Relaxed structures from a DFT study of Ti(CH3C(CH3)O) adsorbed on N/Ti-terminated TiN(100)

They can include metastable forms and reference structures, such as a clean host or a free molecule. Learned potentials proposed many of the starting structures, and made any amorphous part.

A slab (C3H6N48OTi49), relaxed in rev-vdW-DF2 with the first 48 atoms held:
107
Lattice="10.7848 0 0 -4.148 9.9552 0 0 0 25" pbc="T T F"
N 0.01 0 6
Ti 2.084 0.415 6
N 4.158 0.83 6
Ti 6.232 1.244 6
N 8.306 1.659 6
Ti -0.405 2.074 6
N 1.669 2.489 6
Ti 3.743 2.904 6
N 5.817 3.318 6
Ti 7.891 3.733 6
N -0.82 4.148 6
Ti 1.254 4.563 6
N 3.328 4.978 6
Ti 5.402 5.392 6
N 7.476 5.807 6
Ti -1.234 6.222 6
N 0.84 6.637 6
Ti 2.914 7.052 6
N 4.988 7.466 6
Ti 7.062 7.881 6
N -1.649 8.296 6
Ti 0.425 8.711 6
N 2.499 9.126 6
Ti 4.573 9.54 6
Ti 0.01 0 8.115
N 2.084 0.415 8.115
Ti 4.158 0.83 8.115
N 6.232 1.244 8.115
Ti 8.306 1.659 8.115
N -0.405 2.074 8.115
Ti 1.669 2.489 8.115
N 3.743 2.904 8.115
Ti 5.817 3.318 8.115
N 7.891 3.733 8.115
Ti -0.82 4.148 8.115
N 1.254 4.563 8.115
Ti 3.328 4.978 8.115
N 5.402 5.392 8.115
Ti 7.476 5.807 8.115
N -1.234 6.222 8.115
Ti 0.84 6.637 8.115
N 2.914 7.052 8.115
Ti 4.988 7.466 8.115
N 7.062 7.881 8.115
Ti -1.649 8.296 8.115
N 0.425 8.711 8.115
Ti 2.499 9.126 8.115
N 4.573 9.54 8.115
Ti 2.082 0.407 10.223
N 4.159 0.833 10.239
Ti 6.231 1.24 10.211
N 8.304 1.662 10.24
Ti -0.402 2.07 10.214
N 1.67 2.49 10.238
Ti 3.74 2.905 10.213
N 5.816 3.321 10.24
Ti 7.89 3.759 10.222
N -0.82 4.152 10.24
Ti 1.25 4.562 10.213
N 3.33 4.98 10.241
Ti 5.42 5.414 10.224
Ti -1.259 6.231 10.229
N 0.838 6.636 10.241
Ti 2.923 7.058 10.219
Ti 0.418 8.712 10.217
N 2.498 9.128 10.238
Ti 4.583 9.524 10.223
N 7.478 5.804 10.258
N 4.991 7.468 10.254
Ti 7.067 7.866 10.329
N -1.65 8.296 10.256
N -4.138 9.949 10.253
Ti 4.16 0.85 12.232
Ti 8.292 1.661 12.227
Ti 1.679 2.498 12.231
Ti 5.808 3.317 12.229
Ti -0.806 4.143 12.229
Ti 3.324 4.964 12.23
Ti 0.852 6.628 12.228
Ti 2.491 9.143 12.232
Ti -0.004 0.071 12.27
N -1.207 6.215 12.343
Ti 4.904 7.466 12.295
Ti -1.577 8.323 12.305
N 2.097 0.441 12.374
N 6.23 1.25 12.38
N -0.405 2.081 12.389
N 3.743 2.909 12.383
N 7.897 3.707 12.356
N 1.255 4.566 12.38
N 5.381 5.377 12.354
Ti 7.494 5.743 12.382
N 2.904 7.053 12.392
N 7.062 7.892 12.403
N 0.431 8.718 12.392
N 4.55 9.558 12.368
Ti 7.137 7.765 14.326
O 7.41 5.891 14.439
H -0.706 6.215 14.841
C 8.063 6.364 15.625
C -1.279 5.945 15.739
H -1.184 4.848 15.894
H -0.81 6.439 16.603
H 6.176 6.335 16.734
C 7.225 6.009 16.839
H 7.206 4.914 17.013
H 7.639 6.486 17.74

A slab (C3H6N48OTi49, net moment 0.1 μB), relaxed in rev-vdW-DF2 with the first 48 atoms held:
107
Lattice="10.7848 0 0 -4.148 9.9552 0 0 0 25" pbc="T T F"
N 0.01 0 6
Ti 2.084 0.415 6
N 4.158 0.83 6
Ti 6.232 1.244 6
N 8.306 1.659 6
Ti -0.405 2.074 6
N 1.669 2.489 6
Ti 3.743 2.904 6
N 5.817 3.318 6
Ti 7.891 3.733 6
N -0.82 4.148 6
Ti 1.254 4.563 6
N 3.328 4.978 6
Ti 5.402 5.392 6
N 7.476 5.807 6
Ti -1.234 6.222 6
N 0.84 6.637 6
Ti 2.914 7.052 6
N 4.988 7.466 6
Ti 7.062 7.881 6
N -1.649 8.296 6
Ti 0.425 8.711 6
N 2.499 9.126 6
Ti 4.573 9.54 6
Ti 0.01 0 8.115
N 2.084 0.415 8.115
Ti 4.158 0.83 8.115
N 6.232 1.244 8.115
Ti 8.306 1.659 8.115
N -0.405 2.074 8.115
Ti 1.669 2.489 8.115
N 3.743 2.904 8.115
Ti 5.817 3.318 8.115
N 7.891 3.733 8.115
Ti -0.82 4.148 8.115
N 1.254 4.563 8.115
Ti 3.328 4.978 8.115
N 5.402 5.392 8.115
Ti 7.476 5.807 8.115
N -1.234 6.222 8.115
Ti 0.84 6.637 8.115
N 2.914 7.052 8.115
Ti 4.988 7.466 8.115
N 7.062 7.881 8.115
Ti -1.649 8.296 8.115
N 0.425 8.711 8.115
Ti 2.499 9.126 8.115
N 4.573 9.54 8.115
N 0.01 -0.001 10.24
Ti 2.083 0.418 10.218
N 4.159 0.83 10.239
Ti 6.232 1.245 10.216
N 8.305 1.657 10.24
Ti -0.402 2.085 10.223
Ti 3.733 2.919 10.224
N 5.818 3.316 10.241
Ti 7.899 3.734 10.22
Ti 5.393 5.387 10.22
N 7.478 5.808 10.243
Ti -1.214 6.213 10.236
N 0.839 6.636 10.25
Ti 2.9 7.034 10.231
N 4.987 7.466 10.241
Ti 7.067 7.88 10.215
N -1.65 8.294 10.239
Ti 0.425 8.695 10.221
N 2.5 9.124 10.238
Ti 4.574 9.539 10.214
N 1.669 2.495 10.255
N -0.819 4.15 10.254
Ti 1.252 4.575 10.31
N 3.326 4.978 10.254
Ti 4.169 0.83 12.227
Ti 8.303 1.641 12.234
Ti 5.825 3.304 12.235
Ti 7.469 5.816 12.234
Ti 4.992 7.478 12.232
Ti -1.663 8.296 12.237
Ti 2.512 9.126 12.236
Ti -4.146 9.95 12.233
Ti 1.681 2.434 12.272
Ti -0.886 4.119 12.306
Ti 3.399 4.979 12.305
Ti 0.825 6.705 12.327
N 2.084 0.413 12.391
N 6.232 1.241 12.381
N -0.419 2.05 12.371
N 3.764 2.888 12.369
N 7.885 3.726 12.393
N 1.25 4.582 12.371
N 5.41 5.391 12.393
N -1.261 6.231 12.352
N 2.935 7.071 12.351
N 7.061 7.879 12.382
N 0.423 8.722 12.36
N 4.574 9.536 12.384
Ti 1.212 4.733 14.328
H -0.771 8.299 14.691
H 1.686 8.784 14.693
H -1.38 6.633 15.023
C 0.797 6.817 15.042
H 2.88 7.474 15.027
C -0.604 7.372 15.269
C 1.882 7.862 15.273
O 1.014 5.708 15.875
H -0.715 7.637 16.338
H 1.88 8.148 16.341

A slab (C3H6N48OTi49), relaxed in rev-vdW-DF2 with the first 48 atoms held:
107
Lattice="10.7848 0 0 -4.148 9.9552 0 0 0 25" pbc="T T F"
N 0.01 0 6
Ti 2.084 0.415 6
N 4.158 0.83 6
Ti 6.232 1.244 6
N 8.306 1.659 6
Ti -0.405 2.074 6
N 1.669 2.489 6
Ti 3.743 2.904 6
N 5.817 3.318 6
Ti 7.891 3.733 6
N -0.82 4.148 6
Ti 1.254 4.563 6
N 3.328 4.978 6
Ti 5.402 5.392 6
N 7.476 5.807 6
Ti -1.234 6.222 6
N 0.84 6.637 6
Ti 2.914 7.052 6
N 4.988 7.466 6
Ti 7.062 7.881 6
N -1.649 8.296 6
Ti 0.425 8.711 6
N 2.499 9.126 6
Ti 4.573 9.54 6
Ti 0.01 0 8.115
N 2.084 0.415 8.115
Ti 4.158 0.83 8.115
N 6.232 1.244 8.115
Ti 8.306 1.659 8.115
N -0.405 2.074 8.115
Ti 1.669 2.489 8.115
N 3.743 2.904 8.115
Ti 5.817 3.318 8.115
N 7.891 3.733 8.115
Ti -0.82 4.148 8.115
N 1.254 4.563 8.115
Ti 3.328 4.978 8.115
N 5.402 5.392 8.115
Ti 7.476 5.807 8.115
N -1.234 6.222 8.115
Ti 0.84 6.637 8.115
N 2.914 7.052 8.115
Ti 4.988 7.466 8.115
N 7.062 7.881 8.115
Ti -1.649 8.296 8.115
N 0.425 8.711 8.115
Ti 2.499 9.126 8.115
N 4.573 9.54 8.115
N 0.012 0 10.239
Ti 2.097 0.439 10.225
Ti 6.213 1.247 10.223
N 8.309 1.659 10.241
Ti -0.381 2.083 10.222
Ti 7.887 3.734 10.213
N -0.815 4.149 10.241
Ti 1.274 4.544 10.228
Ti 5.396 5.387 10.223
N 7.478 5.808 10.238
Ti -1.232 6.216 10.213
N 0.841 6.634 10.243
Ti 2.917 7.047 10.221
N 4.99 7.469 10.238
Ti 7.063 7.878 10.212
N -1.648 8.297 10.239
Ti 0.427 8.721 10.218
N 2.5 9.126 10.24
Ti 4.568 9.539 10.211
N 4.158 0.832 10.255
N 1.666 2.49 10.257
Ti 3.728 2.897 10.33
N 5.811 3.316 10.253
N 3.329 4.976 10.255
Ti 8.314 1.649 12.227
Ti -0.825 4.158 12.231
Ti 7.479 5.819 12.231
Ti 0.827 6.641 12.232
Ti 5.006 7.477 12.232
Ti -1.66 8.282 12.226
Ti 2.516 9.124 12.234
Ti -4.139 9.944 12.227
N 2.074 0.388 12.342
Ti 4.181 0.758 12.305
Ti 5.888 3.332 12.27
Ti 3.33 5.064 12.296
N 6.257 1.233 12.373
N -0.43 2.067 12.355
Ti 1.606 2.472 12.382
N 3.754 2.906 12.404
N 7.898 3.737 12.389
N 1.24 4.585 12.354
N 5.421 5.417 12.369
N -1.231 6.223 12.38
N 2.918 7.063 12.393
N 7.067 7.882 12.383
N 0.428 8.703 12.393
N 4.577 9.541 12.379
Ti 3.623 2.838 14.327
O 1.749 2.561 14.436
H -2.069 9.854 14.853
C 2.219 1.917 15.628
C 1.803 0.473 15.747
H 0.705 0.378 15.898
H 2.295 0.008 16.614
H 2.181 3.809 16.729
C 1.856 2.76 16.836
H 0.759 2.778 17.003
H 2.329 2.352 17.742

A slab (C3H6N48OTi49), relaxed in rev-vdW-DF2 with the first 48 atoms held:
107
Lattice="10.7848 0 0 -4.148 9.9552 0 0 0 25" pbc="T T F"
N 0.01 0 6
Ti 2.084 0.415 6
N 4.158 0.83 6
Ti 6.232 1.244 6
N 8.306 1.659 6
Ti -0.405 2.074 6
N 1.669 2.489 6
Ti 3.743 2.904 6
N 5.817 3.318 6
Ti 7.891 3.733 6
N -0.82 4.148 6
Ti 1.254 4.563 6
N 3.328 4.978 6
Ti 5.402 5.392 6
N 7.476 5.807 6
Ti -1.234 6.222 6
N 0.84 6.637 6
Ti 2.914 7.052 6
N 4.988 7.466 6
Ti 7.062 7.881 6
N -1.649 8.296 6
Ti 0.425 8.711 6
N 2.499 9.126 6
Ti 4.573 9.54 6
Ti 0.01 0 8.115
N 2.084 0.415 8.115
Ti 4.158 0.83 8.115
N 6.232 1.244 8.115
Ti 8.306 1.659 8.115
N -0.405 2.074 8.115
Ti 1.669 2.489 8.115
N 3.743 2.904 8.115
Ti 5.817 3.318 8.115
N 7.891 3.733 8.115
Ti -0.82 4.148 8.115
N 1.254 4.563 8.115
Ti 3.328 4.978 8.115
N 5.402 5.392 8.115
Ti 7.476 5.807 8.115
N -1.234 6.222 8.115
Ti 0.84 6.637 8.115
N 2.914 7.052 8.115
Ti 4.988 7.466 8.115
N 7.062 7.881 8.115
Ti -1.649 8.296 8.115
N 0.425 8.711 8.115
Ti 2.499 9.126 8.115
N 4.573 9.54 8.115
Ti 2.084 0.408 10.199
N 4.173 0.819 10.229
Ti 6.25 1.243 10.213
N 1.676 2.482 10.218
Ti 3.748 2.907 10.193
N 5.82 3.32 10.232
Ti 7.898 3.737 10.215
N -0.826 4.153 10.219
Ti 5.387 5.395 10.216
N 7.465 5.815 10.231
Ti -1.231 6.212 10.212
Ti 2.909 7.04 10.222
N 4.985 7.472 10.241
Ti 7.056 7.894 10.214
N -1.648 8.291 10.234
Ti 0.434 8.693 10.215
N 2.506 9.122 10.239
Ti 4.584 9.553 10.223
N 0.014 0.013 10.262
N 8.317 1.667 10.255
Ti -0.394 2.107 10.313
Ti 1.232 4.542 10.308
N 3.319 4.97 10.258
N 0.837 6.624 10.259
Ti 4.217 0.788 12.221
Ti 1.843 2.356 12.209
Ti 5.814 3.314 12.219
Ti 7.42 5.85 12.225
Ti 4.976 7.481 12.235
Ti -1.647 8.294 12.223
Ti 2.518 9.116 12.232
Ti 8.281 1.645 12.258
N 7.823 3.746 12.341
Ti -1.004 4.226 12.278
Ti 3.372 4.995 12.257
Ti 0.841 6.673 12.257
Ti -4.133 9.925 12.263
N 2.125 0.378 12.369
N 6.249 1.24 12.382
N 3.779 2.881 12.38
N 5.385 5.396 12.386
N -1.267 6.252 12.353
N 2.909 7.039 12.399
N 7.056 7.897 12.385
N 0.437 8.694 12.383
N 4.586 9.554 12.402
N -0.354 2.148 12.524
N 1.226 4.513 12.553
Ti 0.431 3.42 14.092
H 7.582 2.859 14.819
H 7.77 5.421 14.783
C -1.382 4.02 15.107
H -1.426 6.2 15.079
H 9.016 1.87 15.248
C -2.065 5.349 15.348
C 8.504 2.833 15.423
O -0.145 3.922 15.78
H 8.45 5.438 16.418
H 8.208 2.845 16.49

A slab (C3H6N48OTi49), relaxed in rev-vdW-DF2 with the first 48 atoms held:
107
Lattice="10.7848 0 0 -4.148 9.9552 0 0 0 25" pbc="T T F"
N 0.01 0 6
Ti 2.084 0.415 6
N 4.158 0.83 6
Ti 6.232 1.244 6
N 8.306 1.659 6
Ti -0.405 2.074 6
N 1.669 2.489 6
Ti 3.743 2.904 6
N 5.817 3.318 6
Ti 7.891 3.733 6
N -0.82 4.148 6
Ti 1.254 4.563 6
N 3.328 4.978 6
Ti 5.402 5.392 6
N 7.476 5.807 6
Ti -1.234 6.222 6
N 0.84 6.637 6
Ti 2.914 7.052 6
N 4.988 7.466 6
Ti 7.062 7.881 6
N -1.649 8.296 6
Ti 0.425 8.711 6
N 2.499 9.126 6
Ti 4.573 9.54 6
Ti 0.01 0 8.115
N 2.084 0.415 8.115
Ti 4.158 0.83 8.115
N 6.232 1.244 8.115
Ti 8.306 1.659 8.115
N -0.405 2.074 8.115
Ti 1.669 2.489 8.115
N 3.743 2.904 8.115
Ti 5.817 3.318 8.115
N 7.891 3.733 8.115
Ti -0.82 4.148 8.115
N 1.254 4.563 8.115
Ti 3.328 4.978 8.115
N 5.402 5.392 8.115
Ti 7.476 5.807 8.115
N -1.234 6.222 8.115
Ti 0.84 6.637 8.115
N 2.914 7.052 8.115
Ti 4.988 7.466 8.115
N 7.062 7.881 8.115
Ti -1.649 8.296 8.115
N 0.425 8.711 8.115
Ti 2.499 9.126 8.115
N 4.573 9.54 8.115
N 0.017 0 10.236
Ti 2.108 0.405 10.22
Ti 6.231 1.234 10.216
N 8.309 1.666 10.229
Ti -0.4 2.071 10.204
N 1.673 2.479 10.236
Ti 3.743 2.9 10.224
N 5.812 3.325 10.239
Ti 7.884 3.738 10.204
N -0.826 4.139 10.228
Ti 1.256 4.552 10.203
Ti 5.384 5.41 10.227
N 7.463 5.808 10.236
Ti -1.248 6.219 10.201
N 0.835 6.629 10.219
Ti 7.061 7.879 10.224
N 2.501 9.132 10.219
Ti 4.562 9.538 10.214
N 4.167 0.825 10.258
N 3.322 4.984 10.262
Ti 2.888 7.083 10.315
N 4.979 7.472 10.257
N -1.642 8.293 10.26
Ti 0.456 8.702 10.315
Ti 0.018 0.016 12.223
Ti 8.332 1.707 12.22
Ti 1.661 2.477 12.23
Ti 5.824 3.333 12.229
Ti -0.852 4.103 12.22
Ti 7.466 5.793 12.231
Ti 0.732 6.444 12.211
Ti 4.151 0.874 12.257
Ti 3.333 4.943 12.262
Ti 5.02 7.471 12.26
Ti -1.7 8.287 12.258
Ti 2.637 9.269 12.282
N 4.635 9.578 12.341
N 2.103 0.399 12.395
N 6.247 1.292 12.352
N -0.397 2.068 12.378
N 3.743 2.904 12.391
N 7.88 3.738 12.38
N 1.237 4.51 12.368
N 5.378 5.404 12.399
N -1.266 6.19 12.381
N 7.062 7.881 12.389
N 2.834 7.099 12.522
N 0.469 8.675 12.544
Ti 1.615 7.983 14.092
H 8.155 1.219 14.787
H 5.187 8.891 14.828
H 6.387 1.307 15.075
C 3.055 9.241 15.106
C 7.308 0.776 15.347
H 4.257 7.418 15.254
C 4.348 8.505 15.429
O 1.954 8.668 15.779
H 7.515 0.963 16.419
H 4.61 8.634 16.497
